Relaxed structures from a DFT study of interstitial H in amorphous Ga-Zn oxide (Ga:Zn = 1:2)

They can include metastable forms and reference structures, such as a clean host or a free molecule. Learned potentials proposed many of the starting structures, and made any amorphous part.

A periodic cell (Ga24HO84Zn48, charge -1), relaxed in HSE06:
157
Lattice="12.67 0 0 0 12.67 0 0 0 12.67" pbc="T T T"
Ga 0.483 9.097 0.043
O 8.662 9.96 0.106
Zn 3.407 10.64 0.074
O 6.734 11.706 0.164
O 6.68 7.938 0.376
O 11.796 10.28 0.564
Zn 5.814 0.617 0.729
O 4.061 12.329 0.808
Zn 7.123 6.13 0.898
Zn 8.837 3.809 0.99
Zn 6.886 9.965 1.016
O 11.939 0.958 1.067
Zn 10.19 9.256 1.067
Ga 10.089 0.708 1.177
Zn 0.98 6.017 1.271
Ga 10.276 6.254 1.293
O 1.144 7.99 1.442
Zn 4.315 5.699 1.528
O 8.956 2.065 1.667
O 3.015 10.107 1.908
Zn 12.105 11.744 1.857
O 8.708 5.546 2.016
O 2.607 5.369 2.178
O 11.882 5.779 2.17
O 6.167 1.32 2.469
O 5.884 6.197 2.517
Zn 4.403 11.286 2.519
O 10.211 12.063 2.464
O 10.31 7.947 2.568
O 5.961 10.033 2.691
Ga 2.198 8.808 2.788
Ga 7.752 1.922 3.099
Zn 5.654 8.081 3.218
O 0.663 11.553 3.231
Zn 12.117 7.591 3.345
Zn 7.359 5.255 3.489
O 3.688 8.06 3.67
Zn 1.994 0.012 3.832
Ga 2.697 4.528 3.755
Zn 11.943 4.662 3.822
Zn 4.885 1.633 3.854
O 3.868 12.527 3.903
O 7.285 3.436 4.037
O 0.793 8.855 4.001
O 3.595 2.998 4.061
Zn 9.134 7.764 4.085
O 8.626 0.92 4.329
Ga 9.954 12.045 4.294
Zn 6.92 10.342 4.371
O 1.039 3.998 4.455
O 7.244 8.394 4.491
Ga 0.123 10.48 4.628
O 10.511 3.822 4.691
O 10.987 10.428 4.719
O 12.279 6.406 4.943
O 8.281 6.122 4.962
O 8.55 11.064 5.094
O 1.31 0.965 5.327
Zn 10.201 2.083 5.268
O 3.008 5.623 5.271
Zn 2.174 2.596 5.431
Ga 3.638 7.405 5.361
O 10.923 0.373 5.543
Zn 4.425 12.136 5.737
O 5.627 1.155 5.762
Zn 1.061 5.476 5.824
O 5.356 6.825 5.772
O 5.68 10.72 5.805
Zn 7.577 3.591 5.941
Zn 9.701 5.061 5.883
O 9.869 8.151 5.878
Zn 7.62 0.66 6.008
Ga 7.14 7.241 5.994
Ga 9.624 9.938 6.13
O 1.08 10.94 6.133
Zn 11.605 7.471 6.417
Zn 4.697 5.164 6.567
O 2.668 8.067 6.718
O 8.764 2.184 6.751
Ga 1.488 12.64 6.838
O 5.909 3.739 6.925
H 8.493 4.595 6.983
Ga 4.87 2.129 7.146
O 3.155 2.781 7.088
O 3.291 12.534 7.242
Zn 1.638 9.557 7.332
Zn 11.191 12.461 7.343
O 10.756 5.868 7.379
O 8.006 9.569 7.421
Ga 6.584 10.755 7.37
O 10.548 10.627 7.59
O 7.532 12.328 7.637
O 0.004 8.434 7.723
O 0.967 5.136 7.756
O 7.448 6.83 7.771
O 3.72 5.591 8.142
Zn 2.192 6.841 8.099
O 0.256 0.266 8.155
Ga 9.624 2.565 8.345
O 11.382 3.123 8.349
Zn 2.566 3.97 8.426
Ga 11.914 4.869 8.424
Zn 9.309 6.617 8.381
Ga 11.51 9.464 8.67
O 5.416 10.615 8.743
O 5.623 1.924 8.813
Zn 6.707 3.574 8.799
O 10.09 0.803 8.85
Zn 3.753 11.625 8.891
Ga 8.626 9.452 9.141
O 2.279 10.288 9.068
O 10.111 8.315 9.243
Ga 8.499 12.591 9.151
Zn 12.177 1.482 9.486
O 8.507 3.389 9.517
Ga 6.831 6.661 9.545
O 5.926 4.923 9.947
Ga 4.089 5.738 9.989
O 2.468 7.066 10.04
O 5.168 7.326 10.017
O 11.807 5.639 10.092
Zn 5.537 9.373 10.107
O 8.889 11.011 10.084
O 8.546 6.286 10.21
O 7.363 8.632 10.186
O 11.943 10.328 10.155
Zn 1 11.219 10.209
O 3.043 4.181 10.282
Ga 5.656 0.969 10.37
O 4.091 0.005 10.481
O 7.4 0.389 10.549
Zn 2.676 8.948 10.49
Zn 0.907 6.386 10.885
Zn 10.844 7.283 10.862
O 12.482 2.662 11.034
O 0.081 0.025 11.052
Zn 8.715 4.58 11.056
Zn 11.201 11.464 11.494
Zn 11.792 4.322 11.648
O 12.554 7.838 11.577
O 4.317 9.297 11.616
Zn 2.015 3.615 11.738
Zn 5.65 3.961 11.748
O 1.728 10.12 11.828
Ga 8.216 11.658 11.804
O 5.312 2.023 11.921
Zn 8.25 8.206 11.87
Zn 3.458 0.89 12.096
Zn 5.045 7.555 12.056
O 9.776 12.572 12.227
Ga 0.289 1.367 12.277
O 0.876 5.047 12.305
O 4.563 5.666 12.314
O 7.35 4.469 12.538
O 1.996 1.941 12.63
O 10.181 4.705 12.551
O 9.934 7.495 12.6

A periodic cell (Ga24HO84Zn48, charge +1), relaxed in r2SCAN:
157
Lattice="12.67 0 0 0 12.67 0 0 0 12.67" pbc="T T T"
Ga 0.53 9.113 0.097
O 8.672 9.957 0.099
Zn 3.303 10.58 0.255
O 6.732 7.92 0.361
O 11.821 10.299 0.564
Zn 5.846 0.502 0.666
O 4.108 12.268 0.834
Zn 7.136 6.115 0.878
Zn 8.858 3.804 1.017
Zn 10.218 9.273 1.024
Zn 6.913 9.865 0.991
O 11.981 0.917 1.103
Ga 10.133 0.693 1.219
Zn 1.025 6.083 1.226
Ga 10.302 6.268 1.27
Zn 4.318 5.748 1.374
O 1.173 8.035 1.531
O 8.978 2.045 1.657
Zn 12.114 11.705 1.91
O 8.738 5.571 2.028
O 11.919 5.803 2.147
O 2.949 10.212 2.106
O 2.657 5.459 2.151
O 6.223 1.052 2.443
O 5.874 6.17 2.463
O 10.362 7.993 2.55
O 10.21 12.039 2.511
Zn 4.491 11.282 2.582
O 6.013 9.974 2.686
Ga 2.199 8.812 2.911
Ga 7.752 1.834 3.052
Zn 5.651 8.008 3.185
O 0.623 11.475 3.314
Zn 7.368 5.244 3.433
Zn 12.134 7.525 3.368
Zn 12.022 4.503 3.62
Ga 2.779 4.604 3.725
O 3.733 8.095 3.73
Zn 4.93 1.658 3.771
O 7.143 3.375 3.834
Zn 2.021 12.557 3.841
O 3.899 12.554 3.914
O 3.682 3.061 4.024
Zn 9.205 8.1 4.019
O 0.784 8.746 4.144
Ga 9.913 12 4.336
O 8.617 0.924 4.378
O 1.085 4.032 4.364
Zn 6.854 10.219 4.446
O 10.529 3.782 4.508
O 7.313 8.193 4.47
Ga 0.1 10.407 4.714
O 10.959 10.358 4.808
O 12.02 6.297 5.003
O 8.524 10.93 5.046
Zn 10.212 2.096 5.218
O 8.156 5.616 5.24
O 1.339 0.968 5.283
Zn 2.228 2.586 5.32
O 2.958 5.671 5.287
Ga 3.674 7.424 5.419
O 10.858 0.366 5.581
Zn 10.102 5.293 5.59
O 5.654 1.186 5.725
Zn 7.515 3.734 5.715
Zn 4.471 12.164 5.733
Zn 0.992 5.466 5.77
O 5.371 6.755 5.782
O 9.76 8.075 5.897
O 5.67 10.691 5.898
Ga 7.175 7.051 5.997
Zn 7.618 0.85 6.052
Ga 9.569 9.906 6.207
O 1.087 10.95 6.179
Zn 11.561 7.51 6.465
Zn 4.628 5.106 6.576
O 8.784 2.574 6.686
Ga 1.494 0.008 6.824
O 2.726 8.121 6.777
O 5.977 3.764 6.892
O 3.199 2.928 6.984
Ga 4.865 2.164 7.083
O 3.319 12.641 7.233
O 10.64 5.821 7.423
Zn 1.654 9.57 7.37
Zn 11.204 12.47 7.361
O 7.988 9.578 7.486
Ga 6.596 10.83 7.459
O 10.518 10.632 7.647
O 7.649 12.389 7.589
O 0.976 5.235 7.718
O 12.649 8.443 7.723
O 7.494 6.669 7.788
Zn 2.252 6.864 8.119
O 0.263 0.285 8.153
O 3.765 5.615 8.197
Ga 9.716 2.727 8.294
O 11.497 3.179 8.345
Zn 2.563 4.013 8.4
Ga 11.95 4.947 8.434
Zn 9.307 6.662 8.506
O 5.628 1.893 8.749
Zn 6.783 3.485 8.717
Ga 11.521 9.483 8.704
O 10.106 0.945 8.778
Zn 3.787 11.632 8.794
O 5.531 10.781 8.924
Ga 8.559 0.03 9.143
O 2.32 10.331 9.081
Ga 8.662 9.582 9.179
O 10.077 8.348 9.323
O 8.59 3.647 9.414
Ga 6.717 6.322 9.436
Zn 12.222 1.534 9.472
O 5.865 4.724 9.918
O 5.3 7.316 9.976
H 6.508 8.671 9.958
O 11.833 5.708 10.107
Ga 4.054 5.758 10.092
O 2.539 7.127 10.077
O 9.059 11.135 10.076
O 11.998 10.231 10.237
Zn 1.028 11.208 10.238
Ga 5.707 1.035 10.344
O 2.932 4.212 10.265
O 8.348 6.469 10.351
O 7.277 9.133 10.361
O 7.458 0.473 10.544
Zn 2.856 9.014 10.476
O 4.269 12.52 10.556
Zn 1.009 6.366 10.911
Zn 10.984 7.393 10.902
Zn 5.517 10.8 10.876
O 0.06 0.015 11.014
O 12.493 2.667 11.066
Zn 8.749 4.686 11.08
Zn 11.221 11.45 11.504
Zn 1.964 3.534 11.708
Zn 11.81 4.351 11.651
O 12.649 7.753 11.733
O 4.379 9.433 11.691
Zn 5.677 3.925 11.762
Zn 8.26 8.071 11.788
O 1.761 10.118 11.846
Ga 8.3 11.606 11.785
O 5.32 1.994 11.927
Zn 5.176 7.686 11.899
Zn 3.484 0.808 12.115
O 4.588 5.726 12.164
Ga 0.285 1.322 12.28
O 0.9 5.02 12.323
O 9.794 12.565 12.269
O 7.371 4.455 12.542
O 10.182 4.732 12.545
O 6.573 11.495 12.466
O 2.02 1.856 12.589
O 9.975 7.522 12.585

A periodic cell (Ga24HO84Zn48, charge +1), relaxed in HSE06:
157
Lattice="12.67 0 0 0 12.67 0 0 0 12.67" pbc="T T T"
Ga 0.535 9.109 0.092
O 8.682 9.955 0.101
Zn 3.308 10.569 0.25
O 6.74 7.914 0.352
O 11.833 10.293 0.574
Zn 5.855 0.5 0.663
O 4.118 12.261 0.825
Zn 7.135 6.11 0.882
Zn 8.859 3.8 1.006
Zn 10.229 9.263 1.022
Zn 6.915 9.862 0.987
O 11.979 0.924 1.092
Ga 10.135 0.699 1.22
Zn 1.027 6.069 1.24
Ga 10.3 6.26 1.272
Zn 4.318 5.732 1.383
O 1.191 8.025 1.507
O 8.981 2.045 1.663
Zn 12.118 11.717 1.914
O 8.739 5.565 2.022
O 2.965 10.186 2.093
O 2.658 5.426 2.152
O 11.914 5.799 2.151
O 6.226 1.068 2.436
O 5.876 6.171 2.462
O 10.222 12.057 2.516
O 10.351 7.988 2.555
Zn 4.48 11.277 2.579
O 6.018 9.971 2.687
Ga 2.196 8.802 2.896
Ga 7.753 1.834 3.054
Zn 5.643 8.009 3.19
O 0.643 11.473 3.302
Zn 7.377 5.241 3.431
Zn 12.116 7.518 3.38
Zn 12.021 4.49 3.622
Ga 2.77 4.584 3.727
O 3.72 8.079 3.725
Zn 4.922 1.644 3.768
O 7.156 3.375 3.834
Zn 2.012 12.586 3.845
O 3.893 12.545 3.915
O 3.666 3.043 4.02
Zn 9.198 8.116 4.03
O 0.777 8.751 4.115
Ga 9.919 12 4.337
O 8.606 0.918 4.379
O 1.081 4.026 4.372
O 10.531 3.784 4.517
O 7.305 8.19 4.479
Zn 6.853 10.216 4.454
Ga 0.11 10.411 4.7
O 10.974 10.371 4.811
O 12.024 6.298 5.013
O 8.541 10.911 5.023
Zn 10.192 2.096 5.217
O 8.152 5.623 5.244
O 1.335 0.97 5.295
Zn 2.227 2.586 5.34
O 2.958 5.659 5.278
Ga 3.659 7.414 5.411
O 10.848 0.37 5.578
Zn 10.105 5.298 5.591
O 5.647 1.192 5.732
Zn 7.514 3.74 5.714
Zn 4.466 12.167 5.736
Zn 0.993 5.459 5.773
O 5.358 6.767 5.789
O 9.774 8.09 5.896
O 5.677 10.704 5.902
Ga 7.161 7.048 5.995
Zn 7.61 0.849 6.056
Ga 9.579 9.914 6.206
O 1.088 10.946 6.168
Zn 11.563 7.511 6.475
Zn 4.63 5.115 6.58
O 8.778 2.578 6.69
O 2.699 8.101 6.761
Ga 1.487 12.668 6.824
O 5.977 3.771 6.891
O 3.202 2.913 7.001
Ga 4.874 2.177 7.086
O 3.304 12.617 7.231
O 10.641 5.824 7.428
Zn 1.648 9.565 7.364
Zn 11.194 12.479 7.36
O 7.991 9.589 7.484
Ga 6.596 10.831 7.462
O 10.512 10.638 7.649
O 7.646 12.387 7.592
O 0.971 5.228 7.723
O 12.636 8.462 7.73
O 7.484 6.682 7.784
O 0.256 0.294 8.143
Zn 2.264 6.855 8.125
O 3.767 5.607 8.203
Ga 9.708 2.725 8.297
O 11.484 3.184 8.353
Zn 2.565 4.012 8.409
Ga 11.945 4.946 8.434
Zn 9.3 6.679 8.493
O 5.63 1.897 8.75
Zn 6.778 3.489 8.721
Ga 11.511 9.495 8.708
O 10.09 0.948 8.778
Zn 3.785 11.625 8.796
O 5.534 10.783 8.924
Ga 8.548 0.033 9.146
O 2.317 10.325 9.078
Ga 8.66 9.588 9.172
O 10.072 8.358 9.322
O 8.588 3.641 9.414
Ga 6.722 6.331 9.436
Zn 12.221 1.535 9.472
O 5.872 4.736 9.916
O 5.304 7.313 9.974
H 6.514 8.667 9.961
O 11.832 5.704 10.104
Ga 4.06 5.756 10.094
O 2.547 7.12 10.08
O 9.039 11.138 10.073
O 11.982 10.252 10.232
Zn 1.024 11.193 10.248
Ga 5.705 1.039 10.342
O 2.951 4.207 10.274
O 8.352 6.468 10.342
O 7.286 9.123 10.351
O 7.451 0.477 10.542
Zn 2.862 9.014 10.47
O 4.272 12.528 10.552
Zn 1.005 6.377 10.913
Zn 10.982 7.383 10.9
Zn 5.514 10.813 10.877
O 0.074 0.021 11.022
O 12.501 2.667 11.068
Zn 8.742 4.688 11.077
Zn 11.239 11.463 11.525
Zn 11.815 4.352 11.647
Zn 1.964 3.548 11.715
O 12.65 7.778 11.703
O 4.383 9.434 11.683
Zn 5.678 3.931 11.759
Zn 8.269 8.08 11.789
O 1.762 10.114 11.845
Ga 8.309 11.596 11.787
O 5.322 1.994 11.924
Zn 5.184 7.687 11.893
Zn 3.5 0.824 12.127
O 4.595 5.727 12.174
Ga 0.295 1.329 12.28
O 0.899 5.031 12.321
O 9.79 12.562 12.28
O 7.372 4.452 12.538
O 10.185 4.727 12.544
O 6.588 11.493 12.463
O 2.023 1.864 12.589
O 9.981 7.512 12.589

A periodic cell (Ga24HO84Zn48, charge +1), relaxed in r2SCAN:
157
Lattice="12.67 0 0 0 12.67 0 0 0 12.67" pbc="T T T"
Ga 0.511 9.129 0.07
O 8.672 9.93 0.085
Zn 3.411 10.657 0.123
O 6.705 11.644 0.116
O 6.696 7.929 0.382
O 11.812 10.306 0.569
Zn 5.824 0.561 0.727
Zn 7.164 6.149 0.92
O 4.055 12.327 0.867
Zn 10.213 9.275 1.046
Zn 6.899 9.933 1.02
O 11.967 0.93 1.105
Zn 8.832 3.793 1.072
Ga 10.113 0.671 1.199
Zn 1.011 6.073 1.247
Ga 10.291 6.252 1.303
Zn 4.326 5.7 1.443
O 1.125 8.027 1.501
O 8.963 2.022 1.674
Zn 12.131 11.722 1.915
O 3.065 10.073 1.961
O 8.73 5.57 2.084
O 2.632 5.437 2.164
O 11.914 5.791 2.167
O 6.184 1.107 2.516
O 5.867 6.165 2.497
O 10.233 12.036 2.509
O 10.344 7.984 2.579
Zn 4.449 11.274 2.567
O 5.984 9.941 2.717
Ga 2.205 8.801 2.854
Ga 7.749 1.824 3.083
Zn 5.611 8.015 3.208
O 0.701 11.436 3.272
Zn 12.116 7.534 3.386
Zn 7.347 5.236 3.481
Zn 11.991 4.463 3.597
Ga 2.713 4.563 3.718
Zn 4.916 1.657 3.838
O 3.692 8.075 3.772
O 7.179 3.372 3.889
O 3.891 12.536 3.939
Zn 2.017 12.584 3.874
Zn 9.149 8.045 4.03
O 3.711 3.102 4.112
O 0.819 8.724 4.133
Ga 9.938 11.991 4.334
O 8.622 0.896 4.394
O 1.045 3.958 4.363
Zn 6.893 10.212 4.406
O 10.512 3.761 4.509
O 7.274 8.152 4.521
Ga 0.15 10.393 4.692
O 11.018 10.366 4.789
O 12.008 6.281 5.005
O 8.571 10.88 5.017
Zn 10.216 2.076 5.237
O 1.349 0.977 5.334
O 2.873 5.636 5.289
O 8.133 5.611 5.299
Zn 2.264 2.574 5.382
Ga 3.614 7.37 5.436
O 10.881 0.352 5.59
Zn 10.078 5.275 5.578
Zn 0.926 5.409 5.744
O 5.637 1.188 5.785
Zn 7.525 3.72 5.773
O 5.301 6.657 5.792
O 5.69 10.687 5.835
Zn 4.482 12.154 5.76
O 9.812 8.059 5.873
Ga 7.096 7.013 6.045
Zn 7.616 0.871 6.061
O 1.193 10.93 6.141
Ga 9.625 9.882 6.193
Zn 4.545 4.907 6.406
Zn 11.544 7.47 6.488
O 8.799 2.538 6.696
O 5.993 3.753 6.943
O 2.788 7.992 6.934
Ga 1.525 12.66 6.859
O 3.285 3.078 6.993
Ga 4.897 2.135 7.191
O 3.352 0.016 7.271
Zn 1.861 9.616 7.324
O 10.634 5.772 7.415
Ga 6.649 10.81 7.371
Zn 11.216 12.439 7.372
O 8.063 9.601 7.457
O 10.651 10.568 7.594
O 7.623 12.394 7.582
O 0.899 5.214 7.72
O 7.446 6.742 7.84
O 0.069 8.341 7.76
H 3.84 6.661 7.893
O 3.87 5.72 8.142
O 0.285 0.236 8.179
Zn 1.59 7.057 8.207
Ga 9.662 2.631 8.339
O 11.456 3.092 8.362
Zn 2.476 4.119 8.361
Ga 11.869 4.855 8.469
Zn 9.282 6.569 8.5
Ga 11.571 9.434 8.721
O 10.085 0.852 8.799
Zn 6.72 3.636 8.81
O 5.495 10.731 8.771
O 5.638 1.964 8.859
Zn 3.802 11.7 8.903
O 2.34 10.337 9.077
Ga 8.659 9.458 9.185
Ga 8.518 12.619 9.159
O 10.145 8.291 9.263
Zn 12.207 1.479 9.507
O 8.559 3.551 9.466
Ga 6.781 6.68 9.598
O 5.893 4.929 10.004
O 2.415 7.107 9.995
O 5.123 7.381 10.022
O 11.81 5.654 10.12
Ga 4.054 5.778 10.129
Zn 5.551 9.474 10.139
O 8.957 11.04 10.08
O 2.921 4.265 10.191
O 7.346 8.676 10.19
O 12.018 10.292 10.199
Zn 1.042 11.266 10.212
O 8.491 6.353 10.342
Ga 5.681 0.977 10.406
O 4.111 0.018 10.523
Zn 2.705 8.976 10.51
O 7.433 0.414 10.563
Zn 10.894 7.313 10.906
O 0.062 0.044 11.033
Zn 0.95 6.363 10.965
O 12.527 2.686 11.056
Zn 8.729 4.61 11.114
Zn 11.215 11.445 11.503
Zn 1.956 3.558 11.648
O 12.602 7.83 11.627
O 4.33 9.345 11.637
Zn 11.784 4.319 11.695
Zn 5.7 3.932 11.758
Zn 8.268 8.149 11.847
O 1.753 10.152 11.842
Ga 8.233 11.635 11.808
O 5.335 2.024 11.966
Zn 3.463 0.877 12.139
Zn 5.058 7.612 12.075
O 4.48 5.709 12.211
O 9.795 12.55 12.243
Ga 0.295 1.352 12.304
O 0.884 5.017 12.339
O 2.006 1.94 12.636
O 7.359 4.473 12.598
O 10.176 4.697 12.606
O 9.969 7.499 12.624

A periodic cell (Ga24HO84Zn48, charge +1), relaxed in HSE06:
157
Lattice="12.67 0 0 0 12.67 0 0 0 12.67" pbc="T T T"
Ga 0.515 9.123 0.068
O 8.681 9.932 0.09
Zn 3.418 10.637 0.123
O 6.725 11.647 0.126
O 6.703 7.922 0.378
O 11.823 10.299 0.579
Zn 5.832 0.56 0.728
Zn 7.162 6.141 0.924
O 4.066 12.315 0.855
Zn 10.221 9.264 1.043
Zn 6.909 9.937 1.026
O 11.97 0.936 1.098
Zn 8.835 3.789 1.056
Ga 10.118 0.679 1.204
Zn 1.012 6.058 1.26
Ga 10.287 6.245 1.302
Zn 4.325 5.683 1.449
O 1.146 8.016 1.48
O 8.971 2.025 1.683
Zn 12.135 11.73 1.918
O 3.072 10.058 1.958
O 8.732 5.563 2.076
O 2.633 5.407 2.165
O 11.907 5.787 2.169
O 6.188 1.129 2.509
O 5.868 6.162 2.494
O 10.246 12.054 2.517
O 10.334 7.979 2.583
Zn 4.442 11.268 2.565
O 5.99 9.937 2.72
Ga 2.203 8.792 2.842
Ga 7.752 1.826 3.086
Zn 5.607 8.013 3.212
O 0.712 11.44 3.267
Zn 12.099 7.526 3.396
Zn 7.357 5.232 3.477
Zn 11.99 4.449 3.595
Ga 2.705 4.544 3.719
Zn 4.909 1.642 3.833
O 3.681 8.064 3.768
O 7.192 3.373 3.89
O 3.885 12.528 3.938
Zn 2.009 12.61 3.872
Zn 9.15 8.067 4.044
O 3.691 3.081 4.098
O 0.811 8.731 4.104
Ga 9.943 11.988 4.336
O 8.611 0.888 4.396
O 1.041 3.954 4.368
Zn 6.889 10.208 4.417
O 10.519 3.761 4.52
O 7.27 8.15 4.527
Ga 0.16 10.397 4.68
O 11.032 10.376 4.795
O 12.011 6.284 5.014
O 8.588 10.859 4.997
Zn 10.195 2.074 5.237
O 1.349 0.978 5.342
O 2.873 5.628 5.278
O 8.132 5.616 5.3
Zn 2.263 2.574 5.396
Ga 3.605 7.361 5.429
O 10.869 0.354 5.59
Zn 10.083 5.277 5.579
Zn 0.927 5.401 5.745
O 5.63 1.197 5.791
Zn 7.525 3.728 5.771
O 5.293 6.662 5.791
O 5.699 10.704 5.841
Zn 4.476 12.16 5.761
O 9.823 8.074 5.877
Ga 7.086 7.01 6.039
Zn 7.609 0.871 6.068
O 1.19 10.923 6.137
Ga 9.634 9.892 6.198
Zn 4.543 4.918 6.417
Zn 11.545 7.47 6.498
O 8.792 2.542 6.701
O 5.993 3.763 6.942
O 2.774 7.984 6.92
Ga 1.518 12.649 6.856
O 3.288 3.074 7.002
Ga 4.907 2.154 7.19
Zn 1.86 9.615 7.326
O 3.335 12.663 7.267
O 10.632 5.774 7.419
Ga 6.65 10.813 7.377
Zn 11.209 12.447 7.372
O 8.072 9.621 7.463
O 10.657 10.569 7.595
O 7.62 12.394 7.589
O 0.892 5.211 7.722
O 7.439 6.762 7.832
O 0.064 8.345 7.773
H 3.821 6.665 7.891
O 3.859 5.728 8.143
O 0.28 0.252 8.166
Zn 1.587 7.057 8.209
Ga 9.657 2.63 8.341
O 11.442 3.1 8.371
Zn 2.476 4.121 8.368
Ga 11.863 4.857 8.469
Zn 9.276 6.592 8.486
Ga 11.567 9.439 8.727
O 10.07 0.856 8.799
Zn 6.719 3.633 8.814
O 5.489 10.72 8.763
O 5.641 1.965 8.853
Zn 3.802 11.7 8.904
O 2.338 10.333 9.078
Ga 8.659 9.466 9.188
Ga 8.509 12.622 9.166
O 10.142 8.302 9.267
Zn 12.212 1.481 9.508
O 8.556 3.54 9.468
Ga 6.784 6.677 9.59
O 5.892 4.933 9.996
O 2.414 7.102 9.995
O 5.13 7.372 10.019
O 11.81 5.652 10.117
Ga 4.057 5.778 10.127
Zn 5.559 9.465 10.129
O 8.941 11.044 10.083
O 2.93 4.267 10.195
O 7.353 8.672 10.186
O 12.007 10.304 10.196
Zn 1.04 11.249 10.23
O 8.489 6.351 10.325
Ga 5.677 0.986 10.403
O 4.107 0.038 10.511
Zn 2.709 8.974 10.505
O 7.424 0.412 10.564
Zn 10.893 7.308 10.907
O 0.073 0.048 11.04
Zn 0.943 6.372 10.969
O 12.534 2.683 11.059
Zn 8.723 4.615 11.107
Zn 11.23 11.455 11.521
O 12.6 7.845 11.612
O 4.333 9.336 11.623
Zn 1.954 3.566 11.652
Zn 11.79 4.319 11.69
Zn 5.698 3.94 11.76
O 1.755 10.143 11.844
Ga 8.242 11.638 11.814
Zn 8.267 8.162 11.851
O 5.338 2.025 11.962
Zn 3.478 0.883 12.147
Zn 5.073 7.609 12.064
O 4.49 5.707 12.218
Ga 0.305 1.355 12.304
O 0.883 5.025 12.338
O 9.796 12.552 12.255
O 2.011 1.942 12.63
O 7.361 4.47 12.59
O 10.18 4.694 12.601
O 9.968 7.49 12.625

A periodic cell (Ga24HO84Zn48, charge +1), relaxed in r2SCAN:
157
Lattice="12.67 0 0 0 12.67 0 0 0 12.67" pbc="T T T"
O 2.01 1.87 0.001
Ga 0.529 9.189 0.065
O 8.624 9.908 0.128
O 6.64 7.862 0.344
Zn 3.322 10.622 0.252
Zn 5.854 0.421 0.644
O 11.78 10.311 0.571
Zn 7.135 6.094 0.928
O 4.101 12.288 0.867
Zn 6.84 9.813 0.981
O 11.946 0.904 1.096
Zn 8.948 3.81 1.106
Zn 10.195 9.286 1.064
Ga 10.1 0.646 1.208
Zn 1.054 6.12 1.258
Ga 10.314 6.285 1.306
O 1.204 8.069 1.447
Zn 4.349 5.633 1.511
O 8.995 2.026 1.675
Zn 12.113 11.711 1.921
O 8.764 5.589 2.096
O 2.986 10.197 2.109
O 2.635 5.452 2.209
O 11.948 5.82 2.176
O 6.241 1.004 2.436
O 5.905 6.145 2.542
O 10.204 12.008 2.514
O 10.35 7.991 2.583
Zn 4.499 11.284 2.599
O 6.007 9.95 2.705
Ga 2.199 8.8 2.874
Ga 7.756 1.806 3.054
Zn 5.646 7.993 3.214
O 0.638 11.451 3.302
Zn 12.096 7.51 3.432
Zn 7.397 5.233 3.498
Zn 12.007 4.482 3.618
O 3.716 8.044 3.71
Zn 4.948 1.643 3.763
Ga 2.74 4.566 3.762
Zn 2.026 12.535 3.847
O 7.158 3.35 3.851
O 3.901 12.559 3.927
O 3.684 3.041 4.023
Zn 9.17 8.075 4.039
O 0.786 8.719 4.112
Ga 9.926 11.975 4.344
O 8.632 0.903 4.381
O 1.056 3.973 4.386
O 10.509 3.771 4.502
O 7.289 8.171 4.516
Zn 6.861 10.204 4.451
Ga 0.101 10.381 4.699
O 10.963 10.333 4.792
O 8.528 10.913 5.048
O 11.984 6.27 5.051
Zn 10.213 2.076 5.209
O 1.322 0.933 5.301
Zn 2.265 2.519 5.326
O 2.919 5.64 5.322
O 8.125 5.602 5.334
Ga 3.651 7.396 5.402
O 10.876 0.353 5.588
Zn 10.076 5.265 5.609
O 5.672 1.194 5.737
Zn 7.497 3.697 5.743
Zn 4.493 12.168 5.737
Zn 0.94 5.408 5.769
O 5.337 6.737 5.829
O 9.749 8.054 5.905
O 5.663 10.676 5.892
Zn 7.63 0.829 6.049
Ga 7.143 7.058 6.071
Ga 9.558 9.885 6.219
O 1.099 10.916 6.159
Zn 11.512 7.478 6.524
Zn 4.603 5.072 6.586
O 8.798 2.546 6.69
O 2.71 8.091 6.767
Ga 1.525 12.626 6.825
O 5.979 3.768 6.934
O 3.224 2.899 6.981
Ga 4.901 2.143 7.134
O 3.347 12.657 7.225
Zn 1.621 9.525 7.371
Ga 6.594 10.812 7.449
Zn 11.217 12.445 7.367
O 10.599 5.76 7.463
O 7.977 9.56 7.47
O 10.539 10.624 7.611
O 7.632 12.375 7.582
O 0.935 5.162 7.727
O 12.621 8.416 7.754
O 7.418 6.76 7.89
Zn 2.195 6.762 8.007
O 0.31 0.214 8.214
O 3.7 5.507 8.228
Ga 9.707 2.658 8.306
O 11.501 3.119 8.382
Zn 2.463 3.919 8.38
Ga 11.911 4.902 8.476
Zn 9.242 6.501 8.583
Zn 6.832 3.553 8.75
Ga 11.455 9.457 8.718
O 10.096 0.876 8.793
O 5.675 1.928 8.798
Zn 3.809 11.714 8.846
O 5.536 10.808 8.927
O 2.24 10.497 8.991
Ga 8.54 12.613 9.147
Ga 8.52 9.398 9.21
O 10.052 8.294 9.311
O 8.661 3.649 9.422
Zn 12.162 1.563 9.533
Ga 6.695 6.843 9.616
Zn 0.841 11.528 9.843
H 3.358 7.341 9.913
O 2.366 7.482 9.883
Ga 4.307 5.274 10.017
O 6.069 4.736 10.059
O 11.869 5.724 10.119
O 4.916 7.081 10.078
O 8.895 10.995 10.055
O 11.976 10.358 10.153
O 2.923 4.073 10.255
O 7.149 8.725 10.254
Ga 5.705 0.968 10.358
O 8.374 6.429 10.419
Zn 2.632 9.373 10.52
O 4.152 12.647 10.519
O 7.474 0.444 10.561
Zn 5.718 10.221 10.738
Zn 1.026 6.465 10.897
Zn 10.955 7.388 10.912
O 12.612 0.137 10.987
O 12.565 2.762 11.119
Zn 8.694 4.649 11.117
Zn 11.239 11.44 11.546
O 12.668 7.912 11.577
Zn 11.841 4.426 11.699
O 4.263 9.326 11.688
Zn 1.939 3.549 11.771
Zn 8.249 8.074 11.844
Ga 8.239 11.555 11.771
Zn 5.779 3.823 11.915
O 1.683 10.352 11.915
O 5.381 1.927 11.975
Zn 4.993 7.532 11.999
Zn 3.464 0.822 12.124
Ga 0.279 1.364 12.312
O 0.976 5.139 12.293
O 4.628 5.525 12.32
O 9.745 12.495 12.272
O 6.488 11.345 12.365
O 10.22 4.758 12.604
O 10.003 7.536 12.617
O 7.446 4.413 12.65
